Relaxed structures: P4/mbm V3B2(110) on Fm-3m TaN(100)

2 cells of V3B2(110) on 5 of TaN(100), with [001] along [011]; the film is strained by +3.4% and −3.7% in the plane and +0.7% along its normal. The learned potential PET-MAD placed the film on the substrate, for up to three pairs of terminations. DFT then relaxed up to 6 Å on each side of the interface, with the rest of the substrate held and the rest of the film rigid, and the same atoms of each slab alone.

The interface (24 B, 30 N, 30 Ta and 36 V atoms), relaxed in r2SCAN+rVV10:
120
Lattice="3.1032 0 0 0 15.5158 0 0 0 38.4" pbc="T T F"
N 2.826 3.003 6.983
N 2.826 6.106 6.983
N 2.826 9.209 6.983
N 2.826 12.312 6.983
N 2.826 15.415 6.983
Ta 1.272 1.448 7.344
Ta 1.272 4.551 7.344
Ta 1.272 7.654 7.344
Ta 1.272 10.757 7.344
Ta 1.272 13.86 7.344
Ta 2.865 3.025 9.27
Ta 2.865 6.128 9.27
Ta 2.865 9.231 9.27
Ta 2.865 12.334 9.27
Ta 2.865 15.437 9.27
N 1.314 1.476 9.521
N 1.314 4.58 9.521
N 1.314 7.683 9.521
N 1.314 10.786 9.521
N 1.314 13.889 9.521
N 2.802 3.01 11.524
N 2.802 6.114 11.524
N 2.802 9.217 11.524
N 2.802 12.32 11.524
N 2.802 15.423 11.524
Ta 1.259 1.462 11.736
Ta 1.259 4.565 11.736
Ta 1.259 7.668 11.736
Ta 1.259 10.771 11.736
Ta 1.259 13.874 11.736
Ta 0.037 0.009 13.72
Ta 0.06 3.059 13.699
Ta 0.041 6.233 13.711
Ta 0.02 9.417 13.692
Ta 0.017 12.469 13.719
N 1.581 4.655 13.942
N 1.564 7.812 13.947
N 1.579 1.519 14.074
N 1.556 10.944 14.07
N 1.556 13.988 14.072
N 3.026 3.033 15.875
N 3.023 9.364 15.876
N 3.04 6.206 15.952
N 3.049 0.02 16.068
Ta 1.461 4.602 16.095
Ta 1.455 7.792 16.1
N 3.051 12.383 16.079
Ta 1.467 1.551 16.295
Ta 1.47 10.84 16.293
Ta 1.507 13.961 16.305
Ta 3.052 3.309 18.09
Ta 3.052 9.091 18.095
N 1.499 4.774 18.308
N 1.498 7.625 18.311
Ta 3.056 12.578 18.369
Ta 3.061 15.353 18.368
N 1.504 1.557 18.606
N 1.498 10.857 18.596
Ta 3.049 6.2 18.732
N 1.485 13.957 19.503
V 3.043 2.151 20.236
V 3.044 10.245 20.235
V 1.494 4.296 20.413
V 1.491 8.099 20.413
V 1.492 0.343 20.565
V 1.492 12.052 20.563
V 3.04 13.954 21.141
V 3.041 6.195 21.325
B 1.489 2.329 21.748
B 1.489 10.063 21.746
V 3.038 0.922 22.636
V 3.039 3.685 22.59
B 1.488 5.303 22.58
B 1.488 7.087 22.58
V 3.039 8.706 22.589
V 3.038 11.469 22.636
B 1.486 13.083 22.594
B 1.486 14.822 22.594
B 1.487 2.323 23.513
B 1.486 10.067 23.512
V 3.037 13.952 24.035
V 3.038 6.195 24.06
V 1.486 0.371 24.622
V 1.486 4.261 24.618
V 1.486 8.128 24.617
V 1.486 12.018 24.622
V 3.037 2.32 25.209
V 3.037 10.069 25.209
B 1.486 6.195 25.755
B 1.486 13.953 25.755
B 1.484 1.44 26.638
B 1.485 3.19 26.64
V 3.038 4.818 26.642
V 3.037 7.573 26.641
B 1.484 9.198 26.638
B 1.485 10.948 26.64
V 3.038 12.576 26.642
V 3.037 15.331 26.641
B 1.486 6.196 27.542
B 1.486 13.953 27.542
V 3.037 2.316 28.078
V 3.037 10.074 28.078
V 1.486 0.388 28.663
V 1.485 4.244 28.66
V 1.486 8.146 28.663
V 1.485 12.002 28.66
V 3.037 6.196 29.292
V 3.037 13.954 29.292
B 1.485 2.316 29.726
B 1.485 10.074 29.726
B 1.486 5.341 30.558
B 1.486 7.05 30.561
B 1.486 13.099 30.558
B 1.486 14.808 30.561
V 3.037 0.953 30.744
V 3.035 3.685 30.746
V 3.037 8.71 30.744
V 3.035 11.443 30.746
B 1.487 2.318 31.405
B 1.487 10.076 31.405

The strained slab of P4/mbm V3B2(110) alone (24 B and 36 V atoms), relaxed in r2SCAN+rVV10:
60
Lattice="3.1032 0 0 0 15.5158 0 0 0 25.6" pbc="T T F"
V 2.891 2.265 7.197
V 2.891 10.023 7.197
V 1.339 0.348 7.522
V 1.339 4.182 7.522
V 1.339 8.106 7.522
V 1.339 11.941 7.522
V 2.891 6.144 8.26
V 2.891 13.902 8.26
B 1.339 2.265 8.729
B 1.339 10.023 8.729
V 2.891 0.889 9.621
V 2.891 3.641 9.621
B 1.339 5.263 9.573
B 1.339 7.025 9.573
V 2.891 8.647 9.621
V 2.891 11.399 9.621
B 1.339 13.021 9.573
B 1.339 14.783 9.573
B 1.339 2.265 10.517
B 1.339 10.023 10.517
V 2.891 6.144 11.058
V 2.891 13.902 11.058
V 1.339 0.315 11.62
V 1.339 4.216 11.62
V 1.339 8.072 11.62
V 1.339 11.974 11.62
V 2.89 2.265 12.21
V 2.89 10.023 12.21
B 1.34 6.144 12.758
B 1.34 13.902 12.758
B 1.338 1.389 13.642
B 1.339 3.139 13.643
V 2.892 4.767 13.646
V 2.891 7.522 13.644
B 1.338 9.147 13.642
B 1.339 10.897 13.643
V 2.892 12.525 13.646
V 2.891 15.28 13.644
B 1.339 6.145 14.545
B 1.339 13.903 14.545
V 2.89 2.265 15.082
V 2.89 10.023 15.082
V 1.339 0.337 15.667
V 1.339 4.194 15.664
V 1.339 8.095 15.667
V 1.339 11.952 15.664
V 2.891 6.145 16.296
V 2.891 13.903 16.296
B 1.338 2.266 16.729
B 1.338 10.024 16.729
B 1.34 5.29 17.562
B 1.34 6.999 17.565
B 1.34 13.048 17.562
B 1.34 14.757 17.565
V 2.891 0.902 17.747
V 2.889 3.634 17.749
V 2.891 8.66 17.747
V 2.889 11.392 17.749
B 1.341 2.267 18.409
B 1.341 10.025 18.409

The interface (24 B, 30 N, 30 Ta and 36 V atoms), relaxed in r2SCAN+rVV10:
120
Lattice="3.1032 0 0 0 15.5158 0 0 0 38.4" pbc="T T F"
N 2.826 3.003 6.64
N 2.826 6.106 6.64
N 2.826 9.209 6.64
N 2.826 12.312 6.64
N 2.826 15.415 6.64
Ta 1.272 1.448 7.001
Ta 1.272 4.551 7.001
Ta 1.272 7.654 7.001
Ta 1.272 10.757 7.001
Ta 1.272 13.86 7.001
Ta 2.865 3.025 8.927
Ta 2.865 6.128 8.927
Ta 2.865 9.231 8.927
Ta 2.865 12.334 8.927
Ta 2.865 15.437 8.927
N 1.314 1.476 9.178
N 1.314 4.58 9.178
N 1.314 7.683 9.178
N 1.314 10.786 9.178
N 1.314 13.889 9.178
N 2.802 3.01 11.181
N 2.802 6.114 11.181
N 2.802 9.217 11.181
N 2.802 12.32 11.181
N 2.802 15.423 11.181
Ta 1.259 1.462 11.393
Ta 1.259 4.565 11.393
Ta 1.259 7.668 11.393
Ta 1.259 10.771 11.393
Ta 1.259 13.874 11.393
Ta 3.041 0.048 13.402
Ta 3.069 3.157 13.376
Ta 3.083 6.286 13.353
Ta 3.054 9.366 13.38
Ta 3.059 12.42 13.372
N 1.518 4.718 13.628
N 1.514 7.833 13.638
N 1.489 13.997 13.609
N 1.502 1.594 13.659
N 1.503 10.893 13.675
N 3.004 6.295 15.573
N 3.006 9.326 15.63
N 2.993 0.002 15.681
N 2.993 3.107 15.656
N 2.991 12.423 15.683
Ta 1.446 4.718 15.797
Ta 1.4 1.521 15.867
Ta 1.443 7.806 15.875
Ta 1.421 10.843 15.918
Ta 1.44 13.942 15.885
Ta 2.994 6.186 17.798
N 1.436 13.88 17.823
N 1.44 1.784 17.908
Ta 2.995 3.409 17.874
N 1.447 7.813 17.927
N 1.441 10.625 18.029
Ta 2.993 12.234 17.957
N 1.439 4.79 18.843
Ta 2.98 9.313 19.087
Ta 2.982 0.895 19.22
V 1.429 14.157 19.685
V 1.433 6.808 19.768
V 2.978 4.76 20.382
V 2.975 12.405 20.631
B 1.427 8.78 20.818
B 1.427 0.733 20.883
V 2.978 2.234 21.634
B 1.424 5.665 21.735
V 2.977 7.323 21.699
B 1.425 3.918 21.792
V 2.975 10.086 21.788
B 1.423 13.384 21.835
V 2.975 14.972 21.816
B 1.422 11.674 21.954
B 1.423 0.913 22.63
B 1.423 8.714 22.617
V 2.975 4.793 23.205
V 2.973 12.543 23.308
V 1.422 2.841 23.749
V 1.422 6.74 23.758
V 1.421 10.587 23.833
V 1.422 14.494 23.812
V 2.973 0.914 24.353
V 2.973 8.657 24.353
B 1.421 4.784 24.91
B 1.421 12.542 24.949
B 1.421 0.035 25.813
B 1.422 1.781 25.815
V 2.974 3.41 25.815
V 2.973 6.166 25.814
B 1.421 7.793 25.813
B 1.422 9.539 25.815
V 2.974 11.168 25.815
V 2.973 13.924 25.814
B 1.421 4.777 26.705
B 1.421 12.534 26.705
V 2.972 0.914 27.241
V 2.972 8.672 27.241
V 1.42 6.72 27.805
V 1.42 14.478 27.805
V 1.421 2.849 27.868
V 1.421 10.607 27.868
V 2.972 4.785 28.389
V 2.972 12.543 28.389
B 1.42 0.922 28.925
B 1.42 8.68 28.925
B 1.421 5.661 29.833
V 2.973 7.267 29.812
B 1.421 13.419 29.833
V 2.973 15.025 29.812
V 2.97 2.228 29.922
B 1.421 3.914 29.875
V 2.97 9.986 29.922
B 1.421 11.672 29.875
B 1.419 0.837 30.638
B 1.419 8.595 30.638
V 2.972 4.896 31.136
V 2.972 12.654 31.136
V 1.424 6.77 31.774
V 1.424 14.528 31.774

The strained slab of P4/mbm V3B2(110) alone (24 B and 36 V atoms), relaxed in r2SCAN+rVV10:
60
Lattice="3.1032 0 0 0 15.5158 0 0 0 25.6" pbc="T T F"
V 1.335 6.692 6.793
V 1.335 14.45 6.793
V 2.887 4.918 7.425
V 2.887 12.676 7.425
B 1.335 0.839 8.014
B 1.335 8.596 8.014
V 2.887 2.233 8.734
B 1.335 3.931 8.713
V 2.887 9.991 8.734
B 1.335 11.689 8.713
B 1.335 5.67 8.766
V 2.887 7.288 8.79
B 1.335 13.428 8.766
V 2.887 15.046 8.79
B 1.335 0.926 9.722
B 1.335 8.684 9.722
V 2.887 4.793 10.208
V 2.887 12.551 10.208
V 1.335 2.872 10.744
V 1.335 10.629 10.744
V 1.335 6.732 10.792
V 1.335 14.49 10.792
V 2.887 0.93 11.377
V 2.887 8.688 11.377
B 1.335 4.794 11.91
B 1.335 12.552 11.91
B 1.335 0.054 12.8
B 1.335 1.8 12.802
V 2.888 3.429 12.802
V 2.886 6.185 12.801
B 1.335 7.812 12.8
B 1.335 9.558 12.802
V 2.888 11.186 12.802
V 2.886 13.943 12.801
B 1.335 4.795 13.692
B 1.335 12.553 13.692
V 2.886 0.932 14.228
V 2.886 8.69 14.228
V 1.334 6.739 14.793
V 1.334 14.496 14.793
V 1.334 2.868 14.855
V 1.334 10.626 14.855
V 2.886 4.803 15.376
V 2.886 12.561 15.376
B 1.334 0.941 15.912
B 1.334 8.698 15.912
B 1.335 5.68 16.82
V 2.886 7.286 16.8
B 1.335 13.438 16.82
V 2.886 15.044 16.8
V 2.884 2.247 16.909
B 1.335 3.933 16.862
V 2.884 10.005 16.909
B 1.335 11.691 16.862
B 1.333 0.856 17.625
B 1.333 8.614 17.625
V 2.886 4.915 18.124
V 2.886 12.673 18.124
V 1.338 6.789 18.762
V 1.338 14.547 18.762

The interface (24 B, 30 N, 30 Ta and 36 V atoms), relaxed in r2SCAN+rVV10:
120
Lattice="3.1032 0 0 0 15.5158 0 0 0 38.4" pbc="T T F"
N 2.826 3.003 6.994
N 2.826 6.106 6.994
N 2.826 9.209 6.994
N 2.826 12.312 6.994
N 2.826 15.415 6.994
Ta 1.272 1.448 7.355
Ta 1.272 4.551 7.355
Ta 1.272 7.654 7.355
Ta 1.272 10.757 7.355
Ta 1.272 13.86 7.355
Ta 2.865 3.025 9.281
Ta 2.865 6.128 9.281
Ta 2.865 9.231 9.281
Ta 2.865 12.334 9.281
Ta 2.865 15.437 9.281
N 1.314 1.476 9.532
N 1.314 4.58 9.532
N 1.314 7.683 9.532
N 1.314 10.786 9.532
N 1.314 13.889 9.532
N 2.802 3.01 11.535
N 2.802 6.114 11.535
N 2.802 9.217 11.535
N 2.802 12.32 11.535
N 2.802 15.423 11.535
Ta 1.259 1.462 11.746
Ta 1.259 4.565 11.746
Ta 1.259 7.668 11.746
Ta 1.259 10.771 11.746
Ta 1.259 13.874 11.746
Ta 0.007 3.181 13.718
Ta 0.052 6.18 13.727
Ta 0.036 9.186 13.717
Ta 3.051 0.04 13.81
Ta 3.077 12.314 13.834
N 1.514 13.934 13.782
N 1.52 1.624 13.911
N 1.553 10.732 13.908
N 1.575 4.661 14.04
N 1.584 7.704 14.04
N 3.008 6.164 15.892
Ta 1.517 1.472 16.036
N 3.07 3.084 16.027
N 3.077 9.262 16.023
Ta 1.5 10.863 16.038
Ta 1.532 13.904 15.972
N 3.076 12.371 16.128
N 3.083 15.475 16.097
Ta 1.454 7.628 16.248
Ta 1.441 4.699 16.255
N 1.528 13.936 17.981
N 1.538 1.57 18.132
N 1.539 10.777 18.138
Ta 0.004 6.176 18.237
N 1.556 4.432 18.393
N 1.553 7.917 18.385
Ta 3.086 12.39 18.634
Ta 3.085 15.476 18.63
Ta 3.09 2.959 18.803
Ta 3.09 9.389 18.804
B 3.088 6.178 20.338
B 3.082 13.935 20.256
V 1.532 4.774 20.734
V 1.532 7.58 20.739
B 3.085 1.419 20.756
B 3.085 10.934 20.758
B 3.085 3.141 20.962
B 3.084 9.213 20.963
V 1.53 12.58 21.02
V 1.531 15.29 21.019
B 3.081 6.178 21.921
B 3.082 13.935 21.924
V 1.531 2.272 22.343
V 1.532 10.082 22.345
V 3.083 0.378 22.939
V 3.083 4.208 22.896
V 3.083 8.146 22.898
V 3.083 11.977 22.94
V 1.531 6.177 23.51
V 1.531 13.935 23.573
B 3.083 2.307 24.057
B 3.083 10.048 24.058
V 1.532 3.673 24.947
B 3.084 5.303 24.943
B 3.084 7.051 24.943
V 1.532 8.682 24.948
V 1.531 0.931 24.955
V 1.532 11.424 24.956
B 3.083 13.06 24.965
B 3.083 14.81 24.965
B 3.083 2.298 25.848
B 3.083 10.056 25.848
V 1.532 6.177 26.389
V 1.532 13.935 26.389
V 3.083 0.364 26.968
V 3.084 4.233 26.97
V 3.083 8.122 26.968
V 3.084 11.991 26.97
V 1.531 2.3 27.53
V 1.531 10.058 27.53
B 3.083 6.177 28.09
B 3.083 13.935 28.09
B 3.082 1.418 29.019
B 3.082 3.177 29.02
V 1.532 4.797 28.992
V 1.532 7.559 28.987
B 3.082 9.176 29.019
B 3.082 10.935 29.02
V 1.532 12.555 28.992
V 1.532 15.317 28.987
B 3.082 6.18 29.878
B 3.082 13.938 29.878
V 1.531 2.298 30.338
V 1.531 10.056 30.338
V 3.084 0.377 31.084
V 3.082 4.225 31.084
V 3.084 8.135 31.084
V 3.082 11.983 31.084
V 1.532 6.185 31.409
V 1.532 13.943 31.409

The strained slab of P4/mbm V3B2(110) alone (24 B and 36 V atoms), relaxed in r2SCAN+rVV10:
60
Lattice="3.1032 0 0 0 15.5158 0 0 0 25.6" pbc="T T F"
B 2.91 6.17 7.162
B 2.91 13.928 7.162
V 1.359 4.812 7.885
V 1.359 7.527 7.885
V 1.359 12.57 7.885
V 1.359 15.285 7.885
B 2.91 1.438 8.04
B 2.91 3.143 8.04
B 2.91 9.196 8.04
B 2.91 10.901 8.04
B 2.91 6.17 8.866
B 2.91 13.928 8.866
V 1.359 2.291 9.304
V 1.359 10.049 9.304
V 2.91 0.334 9.938
V 2.91 4.248 9.938
V 2.91 8.092 9.938
V 2.91 12.005 9.938
V 1.359 6.17 10.515
V 1.359 13.928 10.515
B 2.91 2.291 11.064
B 2.91 10.049 11.064
V 1.359 0.919 11.948
V 1.359 3.663 11.948
V 1.359 8.677 11.948
V 1.359 11.421 11.948
B 2.91 5.298 11.959
B 2.91 7.041 11.959
B 2.91 13.056 11.959
B 2.91 14.799 11.959
B 2.91 2.291 12.85
B 2.91 10.049 12.85
V 1.358 6.169 13.39
V 1.358 13.927 13.39
V 2.91 0.357 13.97
V 2.911 4.226 13.971
V 2.91 8.115 13.97
V 2.911 11.984 13.971
V 1.358 2.292 14.532
V 1.358 10.05 14.532
B 2.91 6.17 15.092
B 2.91 13.927 15.092
B 2.909 1.411 16.02
B 2.909 3.17 16.021
V 1.359 4.79 15.993
V 1.359 7.551 15.988
B 2.909 9.169 16.02
B 2.909 10.928 16.021
V 1.359 12.547 15.993
V 1.359 15.309 15.988
B 2.909 6.172 16.879
B 2.909 13.93 16.879
V 1.357 2.29 17.34
V 1.357 10.048 17.34
V 2.91 0.37 18.086
V 2.909 4.218 18.085
V 2.91 8.127 18.086
V 2.909 11.976 18.085
V 1.358 6.178 18.411
V 1.358 13.936 18.411
